Relaxed structures from a DFT study of gaseous SnMe(OH)2; name: dihydroxo(methyl)tin

They can include metastable forms and fragments. An ion may have rearranged or come apart. Learned potentials proposed many of the starting structures.

The neutral form of SnMe(OH)2 (1 C, 5 H, 2 O and 1 Sn atoms, doublet), relaxed in ωB97X-D3(BJ):
9
pbc="F F F"
Sn -0.081 0.734 0.446
C 1.324 -0.852 0.107
H 2.35 -0.494 0.172
H 1.119 -1.228 -0.897
H 1.142 -1.629 0.849
O -1.66 -0.196 1.191
H -2.504 0.177 0.92
O -0.624 1.319 -1.368
H -1.066 2.17 -1.42

The cation of SnMe(OH)2 (1 C, 5 H, 2 O and 1 Sn atoms, charge +1, singlet), relaxed in ωB97X-D3(BJ):
9
pbc="F F F"
Sn 0.287 0.09 0.364
C -0.978 -0.573 -1.167
H -0.607 -0.175 -2.111
H -0.954 -1.662 -1.152
H -1.981 -0.198 -0.959
O 0.995 1.804 0.772
H 0.763 2.568 0.23
O 0.95 -1.108 1.668
H 1.526 -0.747 2.356

The anion of SnMe(OH)2 (1 C, 5 H, 2 O and 1 Sn atoms, charge -1, singlet), relaxed in ωB97X-D3(BJ):
9
pbc="F F F"
Sn 0.1 0.996 0.776
C 1.221 -0.595 -0.276
H 1.894 -0.165 -1.026
H 0.499 -1.25 -0.777
H 1.812 -1.2 0.421
O -1.358 -0.393 1.291
H -2.014 0.036 1.844
O -0.878 1.67 -0.918
H -1.277 0.901 -1.335
